Relaxed structures from a DFT study of interstitial Mo inside the layer in free-standing monolayer 2H-MoS2

They can include metastable forms and reference structures, such as a clean host or a free molecule. Learned potentials proposed many of the starting structures, and made any amorphous part.

A slab (Mo37S72, charge +2), relaxed in r2SCAN+rVV10:
109
Lattice="19.0338 0 0 -9.5169 16.4837 0 0 0 19" pbc="T T F"
S -0.003 2.2 7.81
S -7.612 15.38 7.81
S 7.607 15.381 7.81
S 6.362 1.841 7.942
S 9.514 1.837 7.942
S 12.667 1.841 7.941
S 4.776 4.588 7.941
S 7.936 4.581 7.941
S 11.093 4.581 7.942
S 14.252 4.588 7.942
S -1.628 4.668 7.949
S 1.623 4.667 7.949
S -3.185 7.348 7.938
S 3.179 7.348 7.938
S 6.349 7.32 7.942
S 9.514 7.315 7.942
S 12.68 7.32 7.942
S -0.003 7.356 7.937
S 7.929 10.048 7.941
S 11.1 10.048 7.942
S -4.745 10.051 7.938
S -1.584 10.074 7.94
S 1.579 10.074 7.94
S 4.74 10.051 7.938
S -6.288 12.738 7.949
S 6.283 12.739 7.949
S -3.147 12.802 7.938
S -0.003 12.813 7.94
S 3.141 12.802 7.937
S -4.662 15.554 7.949
S -1.563 15.562 7.938
S 1.558 15.562 7.938
S 4.657 15.554 7.949
S 3.19 1.841 7.966
S 15.838 1.842 7.966
S 9.514 12.794 7.966
Mo 9.515 16.482 8.412
Mo 6.394 0.005 9.502
Mo 9.514 0.004 9.502
Mo 12.635 0.005 9.502
Mo -1.603 2.84 9.5
Mo 1.597 2.84 9.5
Mo 4.776 2.757 9.501
Mo 7.937 2.754 9.502
Mo 11.092 2.754 9.502
Mo 14.252 2.757 9.501
Mo -0.003 5.548 9.501
Mo 3.202 5.533 9.502
Mo 6.354 5.495 9.502
Mo 9.514 5.492 9.502
Mo 12.675 5.496 9.502
Mo 15.827 5.533 9.502
Mo 4.761 8.237 9.502
Mo 7.931 8.227 9.502
Mo 11.097 8.227 9.502
Mo 14.268 8.237 9.502
Mo -1.591 8.253 9.502
Mo 1.586 8.253 9.502
Mo 6.323 10.939 9.502
Mo 12.706 10.939 9.502
Mo -3.164 10.978 9.502
Mo -0.003 10.987 9.502
Mo 3.159 10.978 9.502
Mo 9.514 10.963 9.501
Mo -7.858 13.674 9.501
Mo -4.713 13.706 9.502
Mo -1.576 13.729 9.502
Mo 1.571 13.729 9.502
Mo 4.707 13.706 9.502
Mo 7.853 13.675 9.5
Mo -6.258 16.446 9.501
Mo 6.253 16.446 9.5
Mo 9.515 16.482 10.587
S 3.19 1.841 11.035
S 15.838 1.841 11.035
S 9.514 12.795 11.035
S 6.361 1.841 11.062
S 9.514 1.837 11.063
S 12.667 1.841 11.062
S 4.776 4.587 11.062
S 7.935 4.581 11.063
S 11.093 4.581 11.063
S 14.253 4.587 11.062
S -1.628 4.667 11.054
S 1.623 4.667 11.053
S -3.184 7.348 11.066
S 3.179 7.348 11.066
S 6.349 7.32 11.062
S 9.514 7.315 11.063
S 12.68 7.32 11.063
S -0.002 7.356 11.066
S 7.929 10.048 11.062
S 11.1 10.048 11.062
S -4.745 10.051 11.066
S -1.584 10.074 11.064
S 1.579 10.074 11.064
S 4.74 10.051 11.065
S -6.289 12.739 11.054
S 6.284 12.739 11.054
S -3.147 12.802 11.067
S -0.003 12.813 11.064
S 3.142 12.802 11.066
S -4.663 15.555 11.054
S -1.563 15.562 11.066
S 1.558 15.562 11.066
S 4.658 15.555 11.053
S -0.003 2.2 11.19
S -7.613 15.38 11.19
S 7.608 15.381 11.19

A slab (Mo37S72, charge +2, net moment 2 μB), relaxed in r2SCAN+rVV10:
109
Lattice="19.0338 0 0 -9.5169 16.4837 0 0 0 19" pbc="T T F"
S -0.003 2.201 7.771
S -7.612 15.381 7.769
S 7.638 15.399 7.782
S 6.36 1.843 7.943
S 9.518 1.837 7.945
S 12.671 1.843 7.944
S 4.776 4.586 7.944
S 7.936 4.581 7.946
S 11.096 4.583 7.945
S 14.258 4.591 7.946
S -1.624 4.662 7.949
S 1.616 4.663 7.945
S 3.182 7.346 7.945
S 6.35 7.323 7.945
S 9.518 7.317 7.944
S 12.684 7.322 7.944
S -3.178 7.351 7.942
S 0.003 7.356 7.943
S -4.739 10.053 7.94
S -1.578 10.077 7.943
S 1.587 10.079 7.944
S 4.751 10.059 7.943
S 7.932 10.051 7.943
S 11.105 10.05 7.944
S -6.291 12.745 7.946
S -3.144 12.806 7.94
S 0.007 12.817 7.943
S 3.155 12.809 7.941
S -4.669 15.551 7.942
S -1.563 15.565 7.943
S 1.571 15.568 7.943
S 3.18 1.836 7.974
S 15.843 1.855 7.966
S 6.307 12.762 7.95
S 9.528 12.792 7.963
S 4.69 15.564 7.951
Mo 0.021 0.011 8.389
Mo 6.384 0.006 9.503
Mo 9.519 0.005 9.505
Mo 12.655 0.007 9.504
Mo -1.607 2.838 9.503
Mo 1.591 2.847 9.503
Mo 4.775 2.756 9.504
Mo 7.939 2.752 9.505
Mo 11.095 2.755 9.505
Mo 14.254 2.759 9.504
Mo -0.001 5.541 9.505
Mo 3.198 5.524 9.505
Mo 6.353 5.498 9.506
Mo 9.516 5.493 9.505
Mo 12.679 5.498 9.505
Mo 15.835 5.535 9.505
Mo 4.764 8.24 9.506
Mo 7.934 8.23 9.505
Mo 11.102 8.23 9.504
Mo 14.273 8.24 9.505
Mo -1.586 8.256 9.506
Mo 1.591 8.258 9.506
Mo 12.712 10.945 9.502
Mo -3.159 10.981 9.504
Mo 0.004 10.991 9.506
Mo 3.17 10.984 9.505
Mo 6.335 10.955 9.503
Mo 9.517 10.963 9.502
Mo -7.862 13.672 9.5
Mo -4.718 13.711 9.502
Mo -1.569 13.731 9.504
Mo 1.581 13.735 9.505
Mo 4.726 13.717 9.503
Mo 7.89 13.687 9.5
Mo -6.256 16.437 9.5
Mo 6.282 16.472 9.501
Mo 0.02 0.011 10.599
S 3.179 1.834 11.03
S 15.844 1.853 11.04
S 9.528 12.794 11.038
S 6.359 1.842 11.065
S 9.518 1.836 11.066
S 12.672 1.842 11.065
S 4.776 4.584 11.066
S 7.936 4.581 11.065
S 11.097 4.583 11.066
S 14.258 4.59 11.064
S -1.624 4.66 11.06
S 1.616 4.661 11.064
S 3.182 7.346 11.067
S 6.351 7.323 11.066
S 9.518 7.318 11.065
S 12.684 7.323 11.065
S -3.179 7.35 11.069
S 0.002 7.356 11.069
S -4.741 10.055 11.067
S -1.579 10.078 11.067
S 1.588 10.08 11.068
S 4.753 10.06 11.067
S 7.933 10.053 11.064
S 11.105 10.052 11.062
S -6.292 12.747 11.057
S -3.145 12.807 11.066
S 0.006 12.818 11.067
S 3.156 12.811 11.068
S 6.309 12.764 11.054
S -4.672 15.551 11.061
S -1.564 15.565 11.065
S 1.572 15.568 11.066
S 4.692 15.564 11.055
S -0.002 2.196 11.231
S -7.615 15.382 11.229
S 7.642 15.4 11.217

A slab (Mo37S72), relaxed in r2SCAN+rVV10:
109
Lattice="19.0338 0 0 -9.5169 16.4837 0 0 0 19" pbc="T T F"
S -0.003 2.183 7.748
S -7.628 15.388 7.746
S 7.628 15.392 7.748
S 6.353 1.835 7.944
S 9.515 1.833 7.944
S 12.675 1.835 7.944
S -1.614 4.645 7.95
S 1.61 4.644 7.95
S 4.766 4.584 7.944
S 7.932 4.579 7.944
S 11.097 4.579 7.944
S 14.263 4.585 7.944
S -3.178 7.344 7.94
S 3.175 7.343 7.941
S 6.345 7.322 7.945
S 9.515 7.32 7.944
S 12.684 7.322 7.945
S -0.002 7.352 7.939
S -4.745 10.058 7.94
S -1.583 10.074 7.94
S 1.58 10.074 7.941
S 4.743 10.058 7.941
S 7.927 10.059 7.944
S 11.103 10.059 7.944
S -6.301 12.762 7.949
S -3.15 12.805 7.937
S -0.001 12.813 7.94
S 3.148 12.805 7.938
S 6.299 12.764 7.95
S -4.689 15.555 7.948
S -1.569 15.56 7.939
S 1.566 15.56 7.94
S 4.687 15.556 7.949
S 3.178 1.835 7.972
S 15.849 1.836 7.971
S 9.515 12.807 7.972
Mo 0.002 0 8.409
Mo 7.933 2.75 9.501
Mo 11.095 2.75 9.501
Mo -1.6 2.819 9.501
Mo 1.593 2.819 9.501
Mo 4.769 2.752 9.501
Mo 14.26 2.753 9.501
Mo -3.193 5.527 9.501
Mo -0.002 5.54 9.501
Mo 3.188 5.527 9.502
Mo 6.349 5.495 9.501
Mo 9.515 5.492 9.501
Mo 12.68 5.495 9.501
Mo 4.756 8.24 9.501
Mo 7.93 8.233 9.501
Mo 11.1 8.233 9.501
Mo 14.274 8.24 9.501
Mo -1.588 8.253 9.501
Mo 1.584 8.254 9.501
Mo -6.326 10.954 9.501
Mo -3.162 10.98 9.5
Mo -0.001 10.987 9.501
Mo 3.159 10.981 9.501
Mo 6.323 10.955 9.501
Mo 9.515 10.972 9.501
Mo -7.875 13.688 9.501
Mo -4.719 13.71 9.5
Mo -1.576 13.728 9.5
Mo 1.573 13.728 9.5
Mo 4.716 13.711 9.501
Mo 7.872 13.69 9.501
Mo -6.279 16.452 9.5
Mo -3.136 16.48 9.5
Mo -0.002 16.481 9.5
Mo 3.132 16.481 9.5
Mo 6.276 16.456 9.5
Mo 0.003 -0.001 10.591
S 3.178 1.834 11.03
S 15.849 1.836 11.03
S 9.515 12.807 11.031
S 6.353 1.834 11.057
S 9.514 1.832 11.057
S 12.675 1.834 11.058
S -1.614 4.644 11.053
S 1.61 4.644 11.053
S 4.766 4.583 11.058
S 7.932 4.578 11.058
S 11.097 4.579 11.058
S 14.263 4.584 11.058
S -3.178 7.344 11.062
S 3.175 7.344 11.062
S 6.345 7.322 11.058
S 9.515 7.32 11.058
S 12.685 7.323 11.058
S -0.002 7.352 11.064
S -4.745 10.058 11.061
S -1.583 10.075 11.061
S 1.58 10.075 11.061
S 4.742 10.059 11.062
S 7.928 10.059 11.058
S 11.103 10.059 11.058
S -6.301 12.762 11.052
S -3.15 12.805 11.063
S -0.002 12.813 11.061
S 3.147 12.806 11.063
S 6.299 12.764 11.053
S -4.689 15.555 11.052
S -1.569 15.56 11.061
S 1.566 15.56 11.061
S 4.687 15.556 11.052
S -0.004 2.182 11.254
S -7.627 15.388 11.254
S 7.628 15.393 11.253

A slab (Mo37S72, charge +1, net moment 1 μB), relaxed in r2SCAN+rVV10:
109
Lattice="19.0338 0 0 -9.5169 16.4837 0 0 0 19" pbc="T T F"
S -0.002 2.193 7.78
S -7.618 15.385 7.779
S 7.619 15.388 7.781
S 6.359 1.839 7.943
S 9.516 1.836 7.944
S 12.673 1.839 7.943
S 4.772 4.587 7.944
S 7.935 4.581 7.944
S 11.097 4.581 7.943
S 14.259 4.588 7.944
S -1.619 4.658 7.949
S 1.618 4.658 7.949
S -3.18 7.347 7.939
S 3.179 7.347 7.94
S 6.348 7.322 7.944
S 9.516 7.319 7.943
S 12.684 7.322 7.944
S 0 7.356 7.939
S -4.744 10.055 7.939
S -1.582 10.075 7.94
S 1.581 10.075 7.941
S 4.743 10.056 7.94
S 7.929 10.055 7.943
S 11.103 10.054 7.943
S -6.292 12.751 7.948
S -3.147 12.805 7.937
S 0 12.814 7.94
S 3.146 12.805 7.938
S 6.292 12.752 7.949
S -4.674 15.556 7.948
S -1.564 15.563 7.939
S 1.564 15.563 7.939
S 4.674 15.556 7.949
S 3.186 1.84 7.97
S 15.845 1.841 7.969
S 9.516 12.801 7.969
Mo 0.002 0.001 8.411
Mo 6.389 0.002 9.501
Mo 9.516 0.002 9.502
Mo 12.644 0.002 9.501
Mo -1.6 2.832 9.501
Mo 1.597 2.832 9.501
Mo 4.774 2.756 9.502
Mo 7.937 2.753 9.502
Mo 11.095 2.753 9.502
Mo 14.257 2.757 9.502
Mo -0.001 5.546 9.502
Mo 3.196 5.532 9.502
Mo 6.353 5.496 9.502
Mo 9.516 5.494 9.502
Mo 12.679 5.497 9.502
Mo 15.836 5.532 9.502
Mo 4.76 8.24 9.502
Mo 7.932 8.232 9.502
Mo 11.1 8.232 9.502
Mo 14.273 8.24 9.502
Mo -1.588 8.255 9.502
Mo 1.587 8.255 9.502
Mo 6.324 10.948 9.502
Mo 12.709 10.948 9.501
Mo -3.162 10.981 9.501
Mo 0 10.989 9.501
Mo 3.161 10.981 9.502
Mo 9.516 10.968 9.501
Mo -7.864 13.682 9.5
Mo -4.714 13.71 9.501
Mo -1.574 13.73 9.501
Mo 1.573 13.73 9.501
Mo 4.713 13.71 9.501
Mo 7.863 13.683 9.501
Mo -6.266 16.45 9.5
Mo 6.265 16.452 9.501
Mo 0.002 0 10.587
S 3.186 1.839 11.032
S 15.845 1.84 11.033
S 9.516 12.802 11.032
S 6.359 1.839 11.06
S 9.516 1.836 11.06
S 12.673 1.839 11.06
S 4.772 4.587 11.06
S 7.935 4.581 11.061
S 11.097 4.581 11.061
S 14.26 4.587 11.06
S -1.619 4.658 11.054
S 1.618 4.657 11.054
S -3.18 7.347 11.064
S 3.179 7.347 11.065
S 6.349 7.323 11.061
S 9.516 7.319 11.061
S 12.684 7.323 11.06
S -0.001 7.356 11.065
S -4.744 10.056 11.064
S -1.582 10.076 11.062
S 1.581 10.076 11.063
S 4.743 10.056 11.064
S 7.93 10.055 11.06
S 11.103 10.055 11.06
S -6.293 12.752 11.053
S -3.147 12.805 11.064
S -0.001 12.815 11.062
S 3.146 12.805 11.065
S 6.292 12.753 11.054
S -4.675 15.555 11.053
S -1.565 15.562 11.063
S 1.564 15.562 11.064
S 4.674 15.556 11.053
S -0.002 2.192 11.221
S -7.618 15.385 11.22
S 7.62 15.388 11.22

A slab (Mo37S72, charge +2), relaxed in HSE06:
109
Lattice="18.902 0 0 -9.451 16.3696 0 0 0 19" pbc="T T F"
S 0.002 2.199 7.82
S -7.545 15.269 7.821
S 7.549 15.271 7.821
S 0.001 7.311 7.949
S 3.161 7.302 7.949
S 4.71 9.983 7.95
S 3.122 12.716 7.95
S 3.177 1.832 7.974
S 6.324 1.831 7.953
S 9.452 1.827 7.956
S 12.581 1.832 7.953
S 15.728 1.834 7.974
S -1.614 4.642 7.957
S 1.617 4.642 7.956
S 4.748 4.56 7.952
S 7.885 4.552 7.954
S 11.02 4.552 7.955
S 14.157 4.561 7.953
S -3.159 7.302 7.951
S 6.309 7.272 7.954
S 9.453 7.267 7.954
S 12.597 7.273 7.956
S -4.707 9.984 7.952
S -1.569 10.008 7.955
S 1.571 10.008 7.954
S 7.877 9.98 7.952
S 11.029 9.98 7.954
S -6.237 12.651 7.959
S -3.119 12.716 7.951
S 0.001 12.727 7.955
S 6.241 12.651 7.957
S 9.453 12.704 7.975
S -4.622 15.448 7.959
S 4.626 15.449 7.958
S -1.547 15.456 7.952
S 1.55 15.457 7.951
Mo 0.003 0.001 8.429
Mo 6.354 0.006 9.506
Mo 9.452 0.005 9.508
Mo 12.551 0.006 9.505
Mo 4.748 2.741 9.503
Mo 7.886 2.738 9.507
Mo 11.019 2.738 9.507
Mo 14.157 2.741 9.504
Mo -1.587 2.825 9.5
Mo 1.591 2.826 9.5
Mo 0.002 5.514 9.502
Mo 3.183 5.499 9.503
Mo 6.314 5.46 9.506
Mo 9.452 5.457 9.508
Mo 12.591 5.46 9.507
Mo 15.723 5.499 9.505
Mo -1.576 8.199 9.507
Mo 1.579 8.199 9.506
Mo 4.731 8.183 9.506
Mo 7.88 8.174 9.506
Mo 11.024 8.174 9.507
Mo 14.174 8.183 9.508
Mo -3.138 10.905 9.509
Mo 0.002 10.914 9.509
Mo 3.141 10.905 9.507
Mo 6.281 10.866 9.504
Mo 9.452 10.889 9.504
Mo 12.624 10.866 9.506
Mo -7.798 13.581 9.501
Mo -4.675 13.614 9.506
Mo -1.561 13.637 9.509
Mo 1.564 13.637 9.508
Mo 4.678 13.614 9.503
Mo 7.8 13.581 9.5
Mo -6.209 16.333 9.501
Mo 6.212 16.334 9.5
Mo 0.003 0.001 10.57
S 3.173 1.832 11.027
S 15.732 1.832 11.027
S -1.612 4.637 11.047
S 1.616 4.638 11.047
S -6.241 12.653 11.049
S 6.243 12.653 11.047
S 9.452 12.707 11.028
S 4.63 15.45 11.047
S -4.627 15.45 11.049
S 6.32 1.831 11.057
S 9.452 1.827 11.059
S 12.584 1.831 11.057
S 4.746 4.558 11.056
S 7.884 4.552 11.059
S 11.021 4.552 11.06
S 14.159 4.558 11.057
S -3.158 7.299 11.063
S 0.002 7.306 11.062
S 3.161 7.299 11.061
S 6.308 7.272 11.058
S 9.452 7.268 11.059
S 12.596 7.272 11.06
S -4.709 9.984 11.064
S -1.569 10.006 11.063
S 1.573 10.006 11.062
S 4.712 9.984 11.062
S 7.877 9.982 11.057
S 11.027 9.982 11.058
S -3.122 12.717 11.064
S 0.002 12.728 11.063
S 3.125 12.717 11.063
S -1.549 15.458 11.063
S 1.552 15.458 11.063
S 0.002 2.199 11.178
S -7.546 15.271 11.18
S 7.55 15.272 11.178

A slab (Mo37S72, charge +2, net moment 2 μB), relaxed in HSE06:
109
Lattice="18.902 0 0 -9.451 16.3696 0 0 0 19" pbc="T T F"
S -0.005 2.19 7.776
S -7.558 15.268 7.778
S 7.578 15.288 7.788
S 6.314 1.828 7.949
S 9.449 1.823 7.95
S 12.58 1.829 7.948
S 1.603 4.631 7.946
S 4.741 4.553 7.948
S 11.017 4.55 7.949
S 14.156 4.56 7.95
S -3.159 7.3 7.945
S 0 7.306 7.946
S 3.158 7.295 7.948
S 6.304 7.272 7.95
S 9.449 7.266 7.95
S 12.594 7.272 7.95
S -4.709 9.984 7.946
S -1.569 10.008 7.948
S 1.575 10.01 7.948
S 4.717 9.99 7.948
S 7.875 9.98 7.949
S -3.124 12.717 7.948
S 0.005 12.729 7.949
S 3.134 12.722 7.947
S -4.64 15.441 7.948
S -1.554 15.457 7.949
S 1.56 15.459 7.948
S 3.157 1.822 7.983
S 15.728 1.843 7.971
S 7.879 4.548 7.95
S -1.615 4.63 7.952
S 11.027 9.979 7.952
S -6.25 12.656 7.955
S 6.265 12.674 7.959
S 9.46 12.698 7.973
S 4.658 15.457 7.958
Mo 0.017 0.009 8.404
Mo 6.335 0.003 9.502
Mo 9.452 0.004 9.502
Mo 12.566 0.008 9.502
Mo 4.742 2.737 9.501
Mo 7.881 2.731 9.502
Mo 11.016 2.735 9.502
Mo 14.151 2.74 9.501
Mo -1.603 2.822 9.5
Mo 1.577 2.833 9.5
Mo -0.002 5.502 9.5
Mo 3.171 5.485 9.5
Mo 6.306 5.459 9.501
Mo 9.448 5.454 9.502
Mo 12.588 5.46 9.501
Mo 15.724 5.498 9.5
Mo -1.577 8.199 9.501
Mo 1.578 8.2 9.501
Mo 4.729 8.183 9.502
Mo 7.877 8.172 9.502
Mo 11.023 8.171 9.502
Mo 14.173 8.183 9.502
Mo -3.14 10.905 9.502
Mo 0.003 10.915 9.502
Mo 3.146 10.909 9.502
Mo 6.29 10.877 9.502
Mo 9.449 10.885 9.503
Mo 12.623 10.868 9.502
Mo -7.812 13.57 9.502
Mo -4.687 13.616 9.502
Mo -1.56 13.636 9.502
Mo 1.57 13.639 9.502
Mo 4.693 13.623 9.502
Mo 7.836 13.595 9.502
Mo -6.211 16.318 9.501
Mo 6.241 16.357 9.501
Mo 0.017 0.01 10.594
S 3.156 1.822 11.018
S 15.729 1.844 11.03
S -1.615 4.63 11.048
S 6.265 12.674 11.046
S 9.46 12.698 11.032
S 4.658 15.458 11.045
S 6.313 1.828 11.054
S 9.449 1.823 11.054
S 12.581 1.83 11.055
S 7.878 4.548 11.053
S 1.602 4.63 11.054
S 4.74 4.553 11.054
S 11.017 4.55 11.054
S 14.156 4.56 11.052
S -3.159 7.299 11.057
S 0 7.305 11.055
S 3.158 7.294 11.054
S 6.304 7.271 11.054
S 9.449 7.265 11.054
S 12.595 7.271 11.054
S -4.709 9.984 11.058
S -1.569 10.007 11.055
S 1.575 10.009 11.055
S 4.717 9.989 11.056
S 7.875 9.98 11.056
S 11.027 9.979 11.053
S -6.25 12.656 11.05
S -3.124 12.717 11.057
S 0.005 12.728 11.056
S 3.134 12.722 11.057
S -4.64 15.442 11.056
S -1.555 15.457 11.055
S 1.56 15.46 11.056
S -0.006 2.19 11.223
S -7.558 15.269 11.224
S 7.579 15.289 11.214

A slab (Mo37S72, charge +2), relaxed in HSE06:
109
Lattice="18.902 0 0 -9.451 16.3696 0 0 0 19" pbc="T T F"
S 0.001 2.199 7.82
S -7.545 15.271 7.82
S 7.549 15.271 7.821
S 6.322 1.831 7.948
S 9.452 1.827 7.949
S 12.583 1.831 7.948
S 4.747 4.559 7.948
S 7.885 4.552 7.948
S 11.02 4.552 7.948
S 14.158 4.559 7.948
S -3.158 7.301 7.945
S 0.001 7.309 7.944
S 3.161 7.301 7.944
S 6.308 7.272 7.948
S 9.453 7.268 7.948
S 12.597 7.273 7.949
S -4.708 9.984 7.945
S -1.569 10.007 7.947
S 1.572 10.007 7.947
S 4.711 9.984 7.945
S 7.878 9.981 7.948
S 11.028 9.981 7.949
S -3.121 12.716 7.945
S 0.001 12.727 7.947
S 3.123 12.716 7.944
S -1.548 15.457 7.945
S 1.551 15.457 7.945
S 3.175 1.832 7.973
S 15.73 1.833 7.973
S -1.614 4.64 7.955
S 1.617 4.64 7.954
S -6.239 12.652 7.956
S 6.243 12.652 7.955
S 9.453 12.706 7.973
S -4.624 15.449 7.956
S 4.627 15.449 7.955
Mo 0.002 0.001 8.43
Mo 6.354 0.006 9.501
Mo 9.453 0.005 9.501
Mo 12.551 0.006 9.5
Mo 4.748 2.741 9.5
Mo 7.886 2.738 9.5
Mo 11.019 2.738 9.5
Mo 14.157 2.741 9.5
Mo -1.587 2.825 9.499
Mo 1.59 2.825 9.499
Mo 0.002 5.513 9.5
Mo 3.182 5.499 9.5
Mo 6.314 5.46 9.5
Mo 9.452 5.457 9.501
Mo 12.591 5.46 9.501
Mo 15.722 5.499 9.5
Mo -1.576 8.199 9.501
Mo 1.579 8.199 9.5
Mo 4.731 8.183 9.5
Mo 7.881 8.173 9.5
Mo 11.024 8.174 9.501
Mo 14.174 8.183 9.501
Mo -3.138 10.905 9.501
Mo 0.002 10.914 9.501
Mo 3.141 10.905 9.5
Mo 6.281 10.866 9.5
Mo 9.453 10.89 9.5
Mo 12.624 10.866 9.501
Mo -7.798 13.582 9.5
Mo -4.675 13.614 9.501
Mo -1.561 13.637 9.501
Mo 1.564 13.637 9.501
Mo 4.678 13.614 9.5
Mo 7.801 13.582 9.5
Mo -6.209 16.334 9.5
Mo 6.212 16.334 9.5
Mo 0.002 0.001 10.571
S 3.174 1.833 11.026
S 15.731 1.833 11.026
S -1.613 4.639 11.045
S 1.616 4.639 11.044
S -6.24 12.652 11.046
S 6.243 12.652 11.045
S 9.452 12.706 11.027
S -4.625 15.45 11.046
S 4.628 15.45 11.045
S 6.322 1.831 11.052
S 9.452 1.827 11.052
S 12.583 1.831 11.052
S 4.747 4.559 11.052
S 7.884 4.552 11.053
S 11.02 4.552 11.053
S 14.158 4.559 11.052
S -3.158 7.3 11.056
S 0.002 7.308 11.057
S 3.161 7.3 11.056
S 6.308 7.272 11.052
S 9.452 7.268 11.053
S 12.597 7.272 11.053
S -4.708 9.984 11.057
S -1.569 10.007 11.055
S 1.572 10.007 11.054
S 4.711 9.984 11.056
S 7.877 9.981 11.052
S 11.027 9.981 11.053
S -3.121 12.716 11.058
S 0.002 12.727 11.055
S 3.124 12.716 11.057
S -1.548 15.457 11.057
S 1.551 15.457 11.056
S 0.002 2.199 11.18
S -7.546 15.271 11.18
S 7.549 15.271 11.179

A slab (Mo37S72, charge +1, net moment 1 μB), relaxed in HSE06:
109
Lattice="18.902 0 0 -9.451 16.3696 0 0 0 19" pbc="T T F"
S 0.001 2.189 7.787
S -7.555 15.273 7.789
S 7.558 15.276 7.789
S 3.171 1.829 7.979
S 6.32 1.826 7.958
S 9.452 1.824 7.962
S 12.583 1.828 7.959
S 15.732 1.831 7.979
S -1.608 4.63 7.96
S 1.609 4.63 7.959
S 4.743 4.558 7.956
S 7.883 4.55 7.96
S 11.021 4.551 7.961
S 14.16 4.559 7.958
S -3.157 7.3 7.957
S 0 7.309 7.953
S 3.158 7.3 7.954
S 6.306 7.273 7.959
S 9.453 7.268 7.96
S 12.598 7.273 7.962
S -4.708 9.987 7.958
S -1.569 10.008 7.961
S 1.57 10.008 7.959
S 4.709 9.987 7.955
S 7.876 9.984 7.957
S 11.029 9.984 7.959
S -6.244 12.662 7.963
S -3.122 12.716 7.957
S 0 12.726 7.961
S 3.123 12.717 7.955
S 6.247 12.662 7.961
S 9.452 12.709 7.98
S -4.637 15.447 7.963
S 4.639 15.449 7.961
S -1.551 15.454 7.958
S 1.552 15.455 7.957
Mo 0.003 0.001 8.424
Mo 6.347 0.002 9.509
Mo 9.452 0.002 9.512
Mo 12.557 0.002 9.509
Mo 4.744 2.738 9.505
Mo 7.883 2.735 9.511
Mo 11.02 2.735 9.511
Mo 14.159 2.739 9.506
Mo -1.588 2.814 9.5
Mo 1.588 2.814 9.5
Mo -3.174 5.495 9.508
Mo 0.001 5.509 9.505
Mo 3.176 5.495 9.505
Mo 6.311 5.459 9.509
Mo 9.452 5.457 9.512
Mo 12.593 5.46 9.511
Mo -4.726 8.184 9.512
Mo -1.575 8.199 9.511
Mo 1.577 8.199 9.51
Mo 4.728 8.184 9.509
Mo 7.879 8.175 9.509
Mo 11.025 8.175 9.511
Mo -6.279 10.873 9.51
Mo -3.138 10.906 9.513
Mo 0.001 10.913 9.514
Mo 3.14 10.906 9.511
Mo 6.281 10.873 9.507
Mo 9.452 10.892 9.507
Mo -7.808 13.587 9.503
Mo -4.68 13.615 9.509
Mo -1.562 13.636 9.514
Mo 1.564 13.636 9.512
Mo 4.682 13.616 9.506
Mo 7.809 13.588 9.502
Mo -6.22 16.337 9.502
Mo 6.222 16.339 9.501
Mo 0.003 0.001 10.57
S 3.166 1.828 11.025
S 15.737 1.829 11.025
S -1.606 4.624 11.048
S 1.608 4.625 11.047
S 6.251 12.666 11.049
S 9.451 12.713 11.027
S 4.645 15.45 11.049
S 6.315 1.828 11.059
S 9.451 1.825 11.062
S 12.588 1.827 11.059
S 4.74 4.556 11.056
S 7.881 4.551 11.061
S 11.022 4.55 11.062
S 14.164 4.556 11.059
S -3.156 7.296 11.065
S 0.002 7.303 11.064
S 3.158 7.296 11.062
S 6.305 7.273 11.059
S 9.451 7.27 11.062
S 12.598 7.273 11.062
S -4.71 9.987 11.066
S -1.569 10.006 11.066
S 1.573 10.006 11.065
S 4.712 9.987 11.063
S 7.876 9.987 11.058
S 11.027 9.987 11.06
S -6.25 12.665 11.052
S -3.125 12.718 11.068
S 0.001 12.727 11.067
S 3.128 12.718 11.066
S -4.642 15.45 11.051
S -1.553 15.457 11.066
S 1.556 15.456 11.066
S 0.001 2.187 11.21
S -7.557 15.276 11.213
S 7.561 15.278 11.211
